Relaxed structures from a DFT study of these cases:
- MoO2Cl2 adsorbed on a full inhibitor layer of 2,2,6,6-tetramethyl-3,5-heptanedione (enol) (bound by Hthd + OH* → C11H19O2* + H2O; 1.8 per nm²) on amorphous Al2O3 with 7.2 OH per nm²
- the reaction O-H* + MoO2Cl2 → O-MoO2Cl* + HCl at a full inhibitor layer of 2,2,6,6-tetramethyl-3,5-heptanedione (enol) (bound by Hthd + OH* → C11H19O2* + H2O; 1.8 per nm²) on amorphous Al2O3 with 7.2 OH per nm²
- the reaction [C11H19O2]* + MoO2Cl2 → Cl* + [C11H19O2]MoO2Cl* at a full inhibitor layer of 2,2,6,6-tetramethyl-3,5-heptanedione (enol) (bound by Hthd + OH* → C11H19O2* + H2O; 1.8 per nm²) on amorphous Al2O3 with 7.2 OH per nm²
- MoO2Cl2 adsorbed on a full inhibitor layer of 2,2,6,6-tetramethyl-3,5-heptanedione (enol) (bound by Hthd + OH* → C11H19O2* + H2O; 1.8 per nm²), less one molecule per cell, on amorphous Al2O3 with 7.2 OH per nm²
- the reaction O-H* + MoO2Cl2 → O-MoO2Cl* + HCl at a full inhibitor layer of 2,2,6,6-tetramethyl-3,5-heptanedione (enol) (bound by Hthd + OH* → C11H19O2* + H2O; 1.8 per nm²), less one molecule per cell, on amorphous Al2O3 with 7.2 OH per nm²
- the reaction [C11H19O2]* + MoO2Cl2 → Cl* + [C11H19O2]MoO2Cl* at a full inhibitor layer of 2,2,6,6-tetramethyl-3,5-heptanedione (enol) (bound by Hthd + OH* → C11H19O2* + H2O; 1.8 per nm²), less one molecule per cell, on amorphous Al2O3 with 7.2 OH per nm²

They can include metastable forms and reference structures, such as a clean host or a free molecule. Learned potentials proposed many of the starting structures, and made any amorphous part.

A slab (Al36C22H50O63), relaxed in r2SCAN+rVV10 with the first 52 atoms held:
171
Lattice="10.3634 0 0 -0.0736 10.699 0 0 0 30" pbc="T T F"
H 0.559 4.656 6
H 9.607 0.713 6.199
H 5.632 10.403 6.731
O 0.467 5.129 6.829
O 9.748 10.666 6.761
H 9.216 6.821 7.071
O 5.081 10.394 7.52
H 5.85 3.325 7.611
H 1.074 0.032 7.696
O 8.667 6.339 7.703
O 9.895 2.857 7.856
O 7.309 9.059 7.923
O 7.394 1.112 8.008
O 5.21 2.731 8.013
O 2.407 3.369 8.13
Al 9.449 4.684 8.081
Al 1.776 5.05 8.104
O 2.843 6.349 8.106
Al 8.641 10.293 8.097
O 1.708 0.529 8.281
Al 1.059 2.227 8.485
Al 5.694 1.061 8.626
O 7.882 4.029 8.639
O 9.609 8.793 8.656
Al 8.473 2.212 8.85
Al 5.698 9.097 8.78
Al 8.071 7.672 8.858
O 3.776 9.044 9.201
Al 3.864 3.176 9.336
O 0.419 4.942 9.326
O 9.387 0.712 9.424
Al 3.141 7.388 9.432
O 4.031 1.361 9.509
O 6.329 7.542 9.528
Al 2.936 10.63 9.5
O 5.972 10.427 9.972
Al 6.879 4.149 10.114
O 0.801 2.328 10.245
O 5.134 4.168 10.174
Al 10.305 8.272 10.16
O 1.593 7.613 10.329
O 9.011 7.104 10.36
O 7.605 2.534 10.503
O 2.728 4.054 10.619
Al 0.226 0.58 10.739
O 4.096 6.629 10.674
Al 0.954 4.024 10.781
O 1.936 10.629 10.955
O 7.274 5.504 11.122
Al 5.875 6.843 11.183
O 9.971 9.604 11.252
Al 4.009 4.947 11.604
Al 5.894 10.114 11.635
Al 8.886 5.929 11.696
O 10.064 4.58 11.933
Al 8.01 1.825 12.089
Al 2.002 7.28 12.092
O 9.722 1.299 12.222
O 6.392 8.441 12.164
O 4.393 10.505 12.496
O 6.879 0.559 12.577
O 2.497 5.664 12.585
O 5.235 5.967 12.618
O 4.535 3.559 12.749
O 0.299 7.456 12.706
Al 2.55 10.407 12.704
Al 10.106 9.148 12.897
O 2.736 8.547 13.086
O 7.62 3.135 13.162
O 2.357 1.41 13.353
O 8.655 5.942 13.511
O 0.863 10.256 13.563
Al 0.37 1.239 13.741
Al 3.513 2.602 13.825
Al 6.018 3.332 13.776
Al 9.734 4.378 13.805
Al 7.083 8.496 13.834
Al 5.35 0.242 14.01
O 8.828 8.673 13.973
O 0.434 2.983 14.091
Al 2.306 5.378 14.332
Al 5.152 6.129 14.32
O 5.074 1.906 14.499
H 1.287 3.268 14.549
Al 10.022 7.072 14.497
O 0.589 5.539 14.569
O 6.53 7.127 14.748
O 6.579 9.954 14.739
O 2.745 3.79 14.826
O 6.076 4.71 14.921
O 3.53 6.611 14.897
O 3.82 9.994 14.927
O 9.401 1.052 15.022
Al 2.854 8.341 14.954
Al 7.681 5.625 15.068
O 8.71 4.128 15.319
O 1.052 8.068 15.266
Al 8.044 10.629 15.558
H 3.754 10.292 15.844
O 8.864 6.759 15.942
Al 8.928 2.575 16.135
O 7.418 1.473 16.231
H 0.869 8.329 16.209
H 2.442 1.652 16.307
H 8.527 7.616 16.289
H 5.512 7.371 16.673
O 8.37 9.418 16.736
O 3.145 8.506 16.811
H 6.728 1.622 16.878
O 0.237 2.474 16.909
H 2.637 3.99 17.2
H 9.222 9.342 17.198
H 5.378 9.757 17.218
C 2.644 1.271 17.306
H 2.195 0.278 17.405
H 3.728 1.185 17.434
C 5.475 7.068 17.714
O 0.407 8.755 17.729
O 8.261 3.177 17.818
H 4.967 6.102 17.794
C 0.605 2.442 18.133
H 6.505 6.954 18.061
C 3.311 8.231 18.055
C 2.766 3.611 18.213
C 5.42 9.506 18.28
C 2.097 2.231 18.368
H 3.839 3.509 18.407
C 4.763 8.14 18.538
H 6.475 9.473 18.552
H 8.565 7.738 18.831
C 0.908 8.324 18.791
H 2.357 4.331 18.926
H 4.921 10.288 18.861
C 8.751 3.014 18.982
H 6.576 4.609 18.965
C 2.289 8.073 18.974
H 6.188 2.15 19.069
C 10.082 2.643 19.196
H 8.76 9.394 19.389
H 10.248 5.931 19.564
C 8.907 8.35 19.667
H 3.483 1.489 19.83
C 2.407 1.665 19.755
H 1.902 0.712 19.921
C 7.057 4.563 19.94
C 6.726 2.085 20.017
H 7.762 5.395 20.013
H 2.581 7.79 19.97
C 4.908 7.799 20.021
C -0.001 8.063 20.01
H 7.197 1.101 20.081
C 7.764 3.216 20.13
H 0.086 2.558 20.203
H 4.469 6.827 20.257
H 5.97 7.748 20.264
C 0.137 6.583 20.404
H 8.283 8.135 20.538
H 2.136 2.356 20.556
H 6.294 4.693 20.712
H 1.148 6.337 20.731
H 4.453 8.556 20.664
H 5.997 2.171 20.825
H 0.281 10.013 20.933
H 9.816 6.364 21.228
C 0.409 8.958 21.187
C 8.421 3.161 21.507
H 1.445 8.803 21.489
H 9.197 3.922 21.61
H 8.865 2.183 21.706
H 10.134 8.742 22.048
H 7.667 3.345 22.275

A slab (Al36C22Cl2H50MoO65), relaxed in r2SCAN+rVV10 with the first 52 atoms held:
176
Lattice="10.3634 0 0 -0.0736 10.699 0 0 0 32.5" pbc="T T F"
H 0.559 4.656 6
H 9.607 0.713 6.199
H 5.632 10.403 6.731
O 0.467 5.129 6.829
O 9.748 10.666 6.761
H 9.216 6.821 7.071
O 5.081 10.394 7.52
H 5.85 3.325 7.611
H 1.074 0.032 7.696
O 8.667 6.339 7.703
O 9.895 2.857 7.856
O 7.309 9.059 7.923
O 7.394 1.112 8.008
O 5.21 2.731 8.013
O 2.407 3.369 8.13
Al 9.449 4.684 8.081
Al 1.776 5.05 8.104
O 2.843 6.349 8.106
Al 8.641 10.293 8.097
O 1.708 0.529 8.281
Al 1.059 2.227 8.485
Al 5.694 1.061 8.626
O 7.882 4.029 8.639
O 9.609 8.793 8.656
Al 8.473 2.212 8.85
Al 5.698 9.097 8.78
Al 8.071 7.672 8.858
O 3.776 9.044 9.201
Al 3.864 3.176 9.336
O 0.419 4.942 9.326
O 9.387 0.712 9.424
Al 3.141 7.388 9.432
O 4.031 1.361 9.509
O 6.329 7.542 9.528
Al 2.936 10.63 9.5
O 5.972 10.427 9.972
Al 6.879 4.149 10.114
O 0.801 2.328 10.245
O 5.134 4.168 10.174
Al 10.305 8.272 10.16
O 1.593 7.613 10.329
O 9.011 7.104 10.36
O 7.605 2.534 10.503
O 2.728 4.054 10.619
Al 0.226 0.58 10.739
O 4.096 6.629 10.674
Al 0.954 4.024 10.781
O 1.936 10.629 10.955
O 7.274 5.504 11.122
Al 5.875 6.843 11.183
O 9.971 9.604 11.252
Al 4.009 4.947 11.604
Al 5.91 10.099 11.637
Al 8.877 5.928 11.69
O 10.057 4.595 11.914
Al 7.997 1.827 12.087
Al 1.999 7.286 12.092
O 9.713 1.288 12.211
O 6.411 8.434 12.181
O 4.408 10.47 12.511
O 6.888 0.539 12.59
O 2.506 5.678 12.579
O 5.232 5.977 12.625
O 4.54 3.55 12.735
O 0.304 7.477 12.703
Al 2.568 10.395 12.696
Al 10.091 9.156 12.898
O 7.577 3.145 13.113
O 2.708 8.556 13.11
O 2.368 1.372 13.339
O 8.661 5.967 13.501
O 0.824 10.266 13.631
Al 0.356 1.297 13.72
Al 3.51 2.588 13.795
Al 6.009 3.313 13.79
Al 9.759 4.388 13.791
Al 7.101 8.481 13.86
Al 5.377 0.224 14.017
O 0.517 3.033 13.958
O 8.842 8.657 13.991
Al 2.318 5.377 14.32
Al 5.167 6.121 14.332
O 5.043 1.877 14.483
H 1.33 3.292 14.497
O 0.605 5.557 14.547
Al 10 7.06 14.464
O 2.775 3.796 14.787
O 6.546 7.113 14.777
O 6.629 9.959 14.765
O 6.068 4.696 14.927
O 3.544 6.614 14.908
O 9.419 1.185 15.008
Al 2.867 8.309 14.983
O 3.875 9.901 14.976
Al 7.69 5.585 15.07
O 8.72 4.115 15.236
O 1.036 8.053 15.274
H 1.043 10.367 15.356
Al 8.123 0.092 15.514
H 3.703 10.313 15.834
O 8.899 6.717 15.944
O 7.312 1.629 16.048
H 0.906 8.103 16.235
Al 8.926 2.679 16.306
H 8.593 7.533 16.368
H 5.424 8.469 16.44
Cl 1.473 0.24 16.508
H 6.594 1.756 16.673
H 2.757 2.739 16.734
O 8.69 9.611 16.698
O 0.266 3.187 16.946
H 2.089 5.169 16.907
O 2.886 8.372 16.935
H 4.734 0.024 17.366
C 5.614 8.116 17.447
H 5.466 7.032 17.469
O 9.125 1.273 17.745
O 8.032 3.585 17.686
H 6.661 8.33 17.672
C 2.936 2.755 17.803
H 3.967 3.083 17.972
C 2.266 5.147 17.982
C 3.244 8.504 18.149
H 2.826 1.754 18.221
C 0.523 3.471 18.164
H 3.308 5.423 18.17
Mo 9.292 10.35 18.307
H 1.621 5.891 18.446
C 4.877 10.338 18.366
C 1.995 3.727 18.514
O 0.136 8.639 18.537
C 4.717 8.807 18.462
H 6.08 4.836 18.567
H 5.909 10.595 18.614
C 8.522 3.726 18.861
H 4.289 0.147 19.07
H 6.204 2.392 19.083
C 9.887 3.67 19.136
C 2.389 8.406 19.262
O 7.997 10.088 19.358
C 6.539 5.056 19.532
H 7.075 6.005 19.452
C 1.014 8.407 19.461
Cl 0.631 0.534 19.829
C 5.154 8.391 19.873
C 6.687 2.607 20.038
C 2.318 3.634 20.008
C 7.48 3.923 19.956
H 6.234 8.52 19.95
H 3.364 3.921 20.15
H 4.916 7.345 20.073
H 10.199 3.792 20.157
H 2.927 8.317 20.188
H 7.335 1.766 20.293
H 5.749 5.174 20.277
H 0.36 5.935 20.264
H 8.835 7.724 20.276
H 2.2 2.61 20.361
H 1.715 4.282 20.634
H 4.702 9.012 20.648
H 5.909 2.692 20.802
H 1.956 6.353 20.905
C 0.545 8.011 20.884
C 0.886 6.521 21.018
C 9.406 8.168 21.092
H 9.116 9.212 21.187
C 8.077 4.239 21.324
H 8.662 5.16 21.303
H 8.712 3.428 21.686
H 1.136 9.836 21.932
H 7.269 4.374 22.047
H 0.58 6.163 22.005
H 9.129 7.658 22.017
H 2.346 8.546 22.029
C 1.277 8.76 22.009
H 0.865 8.422 22.963

A slab (Al36C22ClH49MoO65), relaxed in r2SCAN+rVV10 with the first 52 atoms held:
174
Lattice="10.3634 0 0 -0.0736 10.699 0 0 0 32.5" pbc="T T F"
H 0.559 4.656 6
H 9.607 0.713 6.199
H 5.632 10.403 6.731
O 0.467 5.129 6.829
O 9.748 10.666 6.761
H 9.216 6.821 7.071
O 5.081 10.394 7.52
H 5.85 3.325 7.611
H 1.074 0.032 7.696
O 8.667 6.339 7.703
O 9.895 2.857 7.856
O 7.309 9.059 7.923
O 7.394 1.112 8.008
O 5.21 2.731 8.013
O 2.407 3.369 8.13
Al 9.449 4.684 8.081
Al 1.776 5.05 8.104
O 2.843 6.349 8.106
Al 8.641 10.293 8.097
O 1.708 0.529 8.281
Al 1.059 2.227 8.485
Al 5.694 1.061 8.626
O 7.882 4.029 8.639
O 9.609 8.793 8.656
Al 8.473 2.212 8.85
Al 5.698 9.097 8.78
Al 8.071 7.672 8.858
O 3.776 9.044 9.201
Al 3.864 3.176 9.336
O 0.419 4.942 9.326
O 9.387 0.712 9.424
Al 3.141 7.388 9.432
O 4.031 1.361 9.509
O 6.329 7.542 9.528
Al 2.936 10.63 9.5
O 5.972 10.427 9.972
Al 6.879 4.149 10.114
O 0.801 2.328 10.245
O 5.134 4.168 10.174
Al 10.305 8.272 10.16
O 1.593 7.613 10.329
O 9.011 7.104 10.36
O 7.605 2.534 10.503
O 2.728 4.054 10.619
Al 0.226 0.58 10.739
O 4.096 6.629 10.674
Al 0.954 4.024 10.781
O 1.936 10.629 10.955
O 7.274 5.504 11.122
Al 5.875 6.843 11.183
O 9.971 9.604 11.252
Al 4.009 4.947 11.604
Al 5.907 10.105 11.638
Al 8.881 5.928 11.69
O 10.06 4.592 11.919
Al 8.012 1.825 12.086
Al 2 7.288 12.091
O 9.722 1.288 12.228
O 6.412 8.435 12.171
O 4.412 10.481 12.516
O 6.893 0.543 12.592
O 2.508 5.683 12.585
O 5.228 5.983 12.631
O 4.555 3.55 12.724
O 0.3 7.472 12.705
Al 2.562 10.405 12.698
Al 10.108 9.162 12.9
O 7.599 3.146 13.119
O 2.728 8.552 13.097
O 2.387 1.391 13.358
O 8.661 5.965 13.502
O 0.874 10.26 13.562
Al 0.405 1.257 13.736
Al 3.531 2.603 13.801
Al 6.022 3.328 13.778
Al 9.754 4.373 13.793
Al 7.098 8.478 13.844
Al 5.392 0.239 14.015
O 0.503 3.011 13.98
O 8.839 8.694 13.996
Al 2.318 5.396 14.328
Al 5.154 6.14 14.338
O 5.072 1.896 14.489
H 1.32 3.289 14.494
Al 10.001 7.055 14.465
O 0.601 5.547 14.552
O 2.791 3.816 14.782
O 6.549 7.114 14.77
O 6.624 9.944 14.763
O 6.063 4.705 14.925
O 3.529 6.654 14.93
Al 2.824 8.363 14.957
O 3.849 9.95 14.971
O 9.503 1.101 15.062
Al 7.688 5.584 15.065
O 8.711 4.099 15.247
O 1.009 8.071 15.26
Al 8.111 10.687 15.498
O 8.893 6.711 15.938
H 3.751 10.297 15.867
O 7.382 1.537 16.055
H 0.853 8.203 16.209
Al 8.946 2.612 16.251
H 8.594 7.535 16.356
H 5.356 8.404 16.419
H 2.554 2.282 16.509
H 6.656 1.667 16.669
O 8.663 9.49 16.714
O 0.272 3.039 16.881
H 2.122 4.867 16.863
O 2.796 8.592 16.919
H 5.375 6.931 17.404
C 5.542 8.012 17.413
H 4.688 10.627 17.419
C 2.779 2.188 17.568
H 6.594 8.2 17.639
H 3.861 2.274 17.7
O 8.11 3.441 17.714
O 9.196 1.102 17.798
C 2.543 4.682 17.848
H 3.634 4.706 17.766
H 2.457 1.209 17.931
C 0.586 3.233 18.104
C 3.187 8.453 18.126
C 2.091 3.303 18.368
O 0.125 8.497 18.441
C 4.865 10.215 18.415
Mo 9.231 10.179 18.359
H 2.225 5.48 18.519
C 4.664 8.688 18.456
H 6.208 4.72 18.698
H 5.894 10.441 18.698
C 8.623 3.522 18.881
H 4.266 0.022 19.111
H 6.254 2.258 19.057
C 9.999 3.424 19.12
C 2.342 8.154 19.205
C 0.965 8.156 19.368
O 7.902 9.956 19.383
H 7.238 5.806 19.643
C 6.685 4.865 19.668
C 2.502 3.168 19.834
C 5.088 8.199 19.844
Cl 0.58 0.251 19.924
H 3.586 3.299 19.898
H 6.163 8.35 19.947
C 6.76 2.394 20.015
C 7.601 3.681 20.003
H 0.478 5.595 19.991
H 4.878 7.135 19.975
H 8.809 7.282 19.982
H -0.015 3.477 20.135
H 2.868 7.918 20.111
H 7.375 1.513 20.207
H 2.256 2.184 20.23
H 5.907 4.951 20.431
H 2.045 3.923 20.47
H 4.605 8.758 20.647
C 0.455 7.642 20.736
H 5.999 2.461 20.797
H 1.977 6.078 20.797
C 0.892 6.173 20.816
C 9.303 7.705 20.859
H 8.949 8.724 20.995
C 8.23 3.879 21.378
H 8.851 4.774 21.409
H 8.839 3.02 21.668
H 8.993 7.129 21.733
H 0.532 5.74 21.754
H 2.166 8.324 21.94
C 1.077 8.372 21.939
H 0.778 9.416 21.972
H 7.44 3.993 22.124
H 0.726 7.879 22.848

A slab (Al36C22H50O63), relaxed in r2SCAN+rVV10 with the first 52 atoms held:
171
Lattice="10.3634 0 0 -0.0736 10.699 0 0 0 30" pbc="T T F"
H 0.559 4.656 6
H 9.607 0.713 6.199
H 5.632 10.403 6.731
O 0.467 5.129 6.829
O 9.748 10.666 6.761
H 9.216 6.821 7.071
O 5.081 10.394 7.52
H 5.85 3.325 7.611
H 1.074 0.032 7.696
O 8.667 6.339 7.703
O 9.895 2.857 7.856
O 7.309 9.059 7.923
O 7.394 1.112 8.008
O 5.21 2.731 8.013
O 2.407 3.369 8.13
Al 9.449 4.684 8.081
Al 1.776 5.05 8.104
O 2.843 6.349 8.106
Al 8.641 10.293 8.097
O 1.708 0.529 8.281
Al 1.059 2.227 8.485
Al 5.694 1.061 8.626
O 7.882 4.029 8.639
O 9.609 8.793 8.656
Al 8.473 2.212 8.85
Al 5.698 9.097 8.78
Al 8.071 7.672 8.858
O 3.776 9.044 9.201
Al 3.864 3.176 9.336
O 0.419 4.942 9.326
O 9.387 0.712 9.424
Al 3.141 7.388 9.432
O 4.031 1.361 9.509
O 6.329 7.542 9.528
Al 2.936 10.63 9.5
O 5.972 10.427 9.972
Al 6.879 4.149 10.114
O 0.801 2.328 10.245
O 5.134 4.168 10.174
Al 10.305 8.272 10.16
O 1.593 7.613 10.329
O 9.011 7.104 10.36
O 7.605 2.534 10.503
O 2.728 4.054 10.619
Al 0.226 0.58 10.739
O 4.096 6.629 10.674
Al 0.954 4.024 10.781
O 1.936 10.629 10.955
O 7.274 5.504 11.122
Al 5.875 6.843 11.183
O 9.971 9.604 11.252
Al 4.009 4.947 11.604
Al 5.894 10.115 11.636
Al 8.886 5.929 11.696
O 10.064 4.58 11.933
Al 8.01 1.825 12.089
Al 2.003 7.281 12.092
O 9.723 1.298 12.222
O 6.392 8.442 12.164
O 4.393 10.506 12.497
O 6.878 0.56 12.577
O 2.497 5.665 12.585
O 5.235 5.968 12.618
O 4.536 3.559 12.749
O 0.301 7.457 12.707
Al 2.551 10.408 12.704
Al 10.107 9.148 12.897
O 2.737 8.548 13.086
O 7.622 3.135 13.163
O 2.358 1.41 13.353
O 8.656 5.941 13.511
O 0.863 10.256 13.563
Al 0.37 1.239 13.742
Al 3.514 2.602 13.825
Al 6.019 3.332 13.776
Al 9.734 4.379 13.805
Al 7.085 8.498 13.834
Al 5.351 0.242 14.01
O 8.829 8.673 13.973
O 0.434 2.983 14.09
Al 2.306 5.378 14.331
Al 5.153 6.13 14.32
O 5.076 1.906 14.499
H 1.288 3.268 14.546
Al 10.024 7.072 14.498
O 0.59 5.538 14.57
O 6.531 7.128 14.748
O 6.581 9.955 14.74
O 2.745 3.79 14.825
O 6.077 4.711 14.921
O 3.531 6.611 14.897
O 3.824 9.992 14.929
O 9.402 1.053 15.023
Al 2.855 8.341 14.955
Al 7.682 5.625 15.068
O 8.711 4.13 15.32
O 1.054 8.068 15.267
Al 8.045 10.632 15.559
H 3.763 10.285 15.848
O 8.865 6.76 15.941
Al 8.93 2.577 16.135
O 7.419 1.475 16.233
H 0.87 8.329 16.21
H 2.441 1.644 16.304
H 8.527 7.617 16.287
H 5.518 7.376 16.674
O 8.37 9.42 16.736
O 3.149 8.504 16.812
H 6.729 1.627 16.878
O 0.24 2.477 16.907
H 2.644 3.992 17.182
H 9.223 9.341 17.197
H 5.382 9.756 17.231
C 2.644 1.27 17.306
H 2.192 0.279 17.414
H 3.728 1.18 17.429
C 5.479 7.067 17.712
O 0.407 8.753 17.728
O 8.264 3.179 17.823
H 4.973 6.1 17.785
C 0.612 2.453 18.13
H 6.509 6.953 18.061
C 3.312 8.225 18.055
C 2.776 3.617 18.197
C 5.418 9.502 18.292
C 2.104 2.239 18.362
H 3.85 3.513 18.387
C 4.763 8.133 18.541
H 6.471 9.471 18.572
H 8.568 7.721 18.832
C 0.908 8.32 18.79
H 2.372 4.342 18.909
H 4.913 10.281 18.872
C 8.76 3.024 18.985
H 6.561 4.587 18.969
C 2.288 8.064 18.973
H 6.215 2.118 19.095
C 10.094 2.659 19.195
H 8.756 9.384 19.37
H 10.252 5.926 19.592
C 8.906 8.344 19.661
H 3.493 1.506 19.825
C 2.417 1.685 19.753
H 1.909 0.736 19.931
C 7.049 4.555 19.942
C 6.76 2.071 20.04
H 7.741 5.398 20.004
H 2.579 7.78 19.968
C 4.905 7.784 20.022
C -0.002 8.065 20.009
H 7.25 1.096 20.109
C 7.779 3.221 20.137
H 0.102 2.581 20.201
H 4.467 6.809 20.25
H 5.967 7.733 20.268
C 0.138 6.591 20.423
H 2.152 2.385 20.547
H 8.281 8.137 20.533
H 6.289 4.679 20.717
H 4.446 8.535 20.669
H 1.149 6.349 20.755
H 6.035 2.15 20.854
H 0.288 10.027 20.903
H 9.816 6.381 21.249
C 0.407 8.976 21.176
C 8.445 3.189 21.511
H 1.441 8.819 21.485
H 9.209 3.963 21.602
H 8.906 2.22 21.716
H 10.126 8.778 22.037
H 7.692 3.366 22.282

A slab (Al36C22Cl2H50MoO65), relaxed in r2SCAN+rVV10 with the first 52 atoms held:
176
Lattice="10.3634 0 0 -0.0736 10.699 0 0 0 32.5" pbc="T T F"
H 0.559 4.656 6
H 9.607 0.713 6.199
H 5.632 10.403 6.731
O 0.467 5.129 6.829
O 9.748 10.666 6.761
H 9.216 6.821 7.071
O 5.081 10.394 7.52
H 5.85 3.325 7.611
H 1.074 0.032 7.696
O 8.667 6.339 7.703
O 9.895 2.857 7.856
O 7.309 9.059 7.923
O 7.394 1.112 8.008
O 5.21 2.731 8.013
O 2.407 3.369 8.13
Al 9.449 4.684 8.081
Al 1.776 5.05 8.104
O 2.843 6.349 8.106
Al 8.641 10.293 8.097
O 1.708 0.529 8.281
Al 1.059 2.227 8.485
Al 5.694 1.061 8.626
O 7.882 4.029 8.639
O 9.609 8.793 8.656
Al 8.473 2.212 8.85
Al 5.698 9.097 8.78
Al 8.071 7.672 8.858
O 3.776 9.044 9.201
Al 3.864 3.176 9.336
O 0.419 4.942 9.326
O 9.387 0.712 9.424
Al 3.141 7.388 9.432
O 4.031 1.361 9.509
O 6.329 7.542 9.528
Al 2.936 10.63 9.5
O 5.972 10.427 9.972
Al 6.879 4.149 10.114
O 0.801 2.328 10.245
O 5.134 4.168 10.174
Al 10.305 8.272 10.16
O 1.593 7.613 10.329
O 9.011 7.104 10.36
O 7.605 2.534 10.503
O 2.728 4.054 10.619
Al 0.226 0.58 10.739
O 4.096 6.629 10.674
Al 0.954 4.024 10.781
O 1.936 10.629 10.955
O 7.274 5.504 11.122
Al 5.875 6.843 11.183
O 9.971 9.604 11.252
Al 4.009 4.947 11.604
Al 5.893 10.128 11.648
Al 8.885 5.94 11.715
O 10.026 4.532 11.926
Al 8.04 1.818 12.085
Al 2.002 7.263 12.083
O 9.757 1.314 12.214
O 6.376 8.456 12.2
O 4.392 10.501 12.546
O 6.883 0.583 12.566
O 2.5 5.652 12.574
O 5.225 5.972 12.614
O 0.265 7.411 12.63
O 4.555 3.524 12.729
Al 2.548 10.365 12.685
Al 10.093 9.111 12.889
O 2.725 8.521 13.098
O 7.729 3.113 13.24
O 2.33 1.391 13.345
O 8.58 5.898 13.537
O 0.88 10.204 13.529
Al 0.416 1.181 13.707
Al 3.519 2.574 13.804
Al 6.046 3.306 13.753
Al 9.596 4.33 13.778
Al 7.071 8.493 13.884
O 8.819 8.584 13.936
Al 5.352 0.2 14.073
O 0.28 2.898 14.306
Al 2.257 5.353 14.316
Al 5.14 6.13 14.316
O 0.532 5.476 14.424
Al 9.966 6.999 14.391
O 5.089 1.885 14.499
H 1.216 3.25 14.607
O 2.63 3.728 14.739
O 6.043 4.682 14.849
O 6.488 7.141 14.814
O 6.658 10.011 14.795
O 9.441 0.887 14.948
O 3.495 6.574 14.905
Al 2.811 8.294 15.004
O 3.935 9.831 15.009
O 0.979 8.02 15.171
Al 7.586 5.609 15.283
O 8.747 4.139 15.455
Al 8.098 10.606 15.707
Al 9.28 2.486 15.865
O 8.952 6.771 15.929
H 3.963 10.034 15.956
H 2.553 1.43 16.112
H 0.781 8.272 16.088
H 8.657 7.661 16.301
O 7.832 1.524 16.55
H 5.312 8.223 16.652
O 8.458 9.28 16.741
O 0.391 2.4 16.911
O 2.726 8.525 16.891
O 0.72 5.586 17.038
C 2.766 0.989 17.085
H 2.573 3.779 17.092
H 2.282 0.016 17.151
H 3.853 0.878 17.179
H 7.236 1.799 17.249
H 4.099 6.019 17.231
H 9.154 9.413 17.423
Cl 7.055 5.536 17.527
C 5.393 8.437 17.714
H 4.016 3.167 17.904
Mo 9.643 5.563 17.917
H 5.347 9.525 17.856
C 2.933 3.299 17.998
H 6.385 8.117 18.024
C 0.794 2.091 18.081
C 2.297 1.913 18.205
C 2.948 8.36 18.165
O 0.249 9.688 18.183
O 8.897 3.656 18.285
C 4.109 6.26 18.294
C 4.3 7.765 18.549
O 9.382 7.099 18.561
H 3.144 5.96 18.709
H 4.884 5.673 18.782
H 2.732 3.938 18.852
H 6.475 2.643 19.122
C 10.276 2.024 19.18
C 2.055 8.597 19.195
C 0.749 9.155 19.193
C 9.168 2.838 19.263
H 7.184 1.076 19.622
C 2.76 1.383 19.555
H 3.854 1.386 19.565
H 2.438 0.361 19.73
H 8.384 8.893 19.705
H 8.88 10.576 19.775
C 6.947 2.093 19.943
H 7.347 4.813 19.945
Cl 0.552 4.997 19.859
C 4.68 7.946 20.024
H 0.23 1.492 20.056
H 5.703 7.584 20.157
H 2.415 8.308 20.168
H 4.649 8.996 20.328
C 8.911 9.63 20.311
H 2.424 2.025 20.373
C 8.197 2.858 20.438
C -0.016 9.177 20.558
H 9.707 7.101 20.709
H 4.043 7.367 20.695
H 6.219 2.031 20.756
C 7.753 4.28 20.804
H 0.887 0.431 21.243
H 8.576 4.857 21.224
C 10.302 7.818 21.262
H 8.381 9.734 21.261
H 0.929 7.392 21.418
H 9.007 1.152 21.543
H 6.963 4.211 21.554
C 0.71 10.099 21.561
C 8.773 2.202 21.69
H 1.714 9.724 21.774
H 9.678 2.723 22.011
H 9.841 7.957 22.245
H 8.041 2.269 22.497
H 0.151 10.098 22.5
